Relaxed crystal structures

Ni5Ge4O13 (C2), relaxed in r2SCAN+U:
{"group": "C2", "cell": {"a": 5.051, "b": 8.738, "c": 11.813, "beta": 106.53}, "sites": [["Ni", "2a", 0, 0, 0], ["Ni", "2a", 0, 0.3416, 0], ["Ni", "2a", 0, 0.657, 0], ["Ni", "4c", 0.8083, 0.3325, 0.2141], ["Ge", "4c", 0.8061, 0.6676, 0.2116], ["Ge", "4c", 0.8987, 0.0004, 0.3487], ["O", "4c", 0.3753, 0.0081, 0.1081], ["O", "4c", 0.9064, 0.8113, 0.107], ["O", "4c", 0.9373, 0.1779, 0.1088], ["O", "4c", 0.201, 0.0131, 0.3018], ["O", "4c", 0.6796, 0.1602, 0.3019], ["O", "4c", 0.7206, 0.8269, 0.3025], ["O", "2b", 0, 0.0021, 0.5]]}

Ni11Ge2O16 (P-1), relaxed in r2SCAN+U:
{"group": "P-1", "cell": {"a": 5.86, "b": 5.841, "c": 9.634, "alpha": 81.32, "beta": 89.49, "gamma": 119.76}, "sites": [["Ni", "2i", 0.754, 0.0004, -0.007], ["Ni", "2i", 0.743, 0.4969, 0.0005], ["Ni", "2i", 0.8716, 0.7535, 0.2531], ["Ni", "2i", 0.8778, 0.2421, 0.253], ["Ni", "2i", 0.3853, 0.754, 0.2531], ["Ni", "1g", 0, 0.5, 0.5], ["Ge", "2i", 0.3455, 0.1883, 0.4308], ["O", "2i", 0.062, 0.1185, 0.117], ["O", "2i", 0.5944, 0.1161, 0.1154], ["O", "2i", 0.5807, 0.659, 0.1132], ["O", "2i", 0.0685, 0.6351, 0.1261], ["O", "2i", 0.6882, 0.8741, 0.3813], ["O", "2i", 0.1891, 0.3758, 0.3727], ["O", "2i", 0.1891, 0.8747, 0.3737], ["O", "2i", 0.6885, 0.3741, 0.3719]]}

Ni15Ge2O19 (P-31m), relaxed in r2SCAN+U:
{"group": "P-31m", "cell": {"a": 5.14, "c": 17.094}, "sites": [["Ni", "1a", 0, 0, 0], ["Ni", "2c", "1/3", "2/3", 0], ["Ni", "6k", 0.6682, 0, 0.1407], ["Ni", "6k", 0.3453, 0, 0.2819], ["Ge", "2e", 0, 0, 0.3998], ["O", "6k", 0.3338, 0, 0.0703], ["O", "2e", 0, 0, 0.2101], ["O", "4h", "1/3", "2/3", 0.2114], ["O", "6k", 0.6946, 0, 0.3513], ["O", "1b", 0, 0, 0.5]]}

NiGeO3 (P21/c), relaxed in r2SCAN+U:
{"group": "P2_1/c", "cell": {"a": 9.864, "b": 8.899, "c": 5.326, "beta": 107.81}, "sites": [["Ni", "4e", 0.2551, 0.659, 0.2082], ["Ni", "4e", 0.2575, 0.0083, 0.1997], ["Ge", "4e", 0.0415, 0.3448, 0.2948], ["Ge", "4e", 0.5584, 0.8401, 0.2288], ["O", "4e", 0.8562, 0.3405, 0.1857], ["O", "4e", 0.1264, 0.5153, 0.3218], ["O", "4e", 0.1134, 0.2932, 0.6335], ["O", "4e", 0.3718, 0.8362, 0.1106], ["O", "4e", 0.6365, 0.9928, 0.4116], ["O", "4e", 0.6147, 0.6781, 0.4387]]}
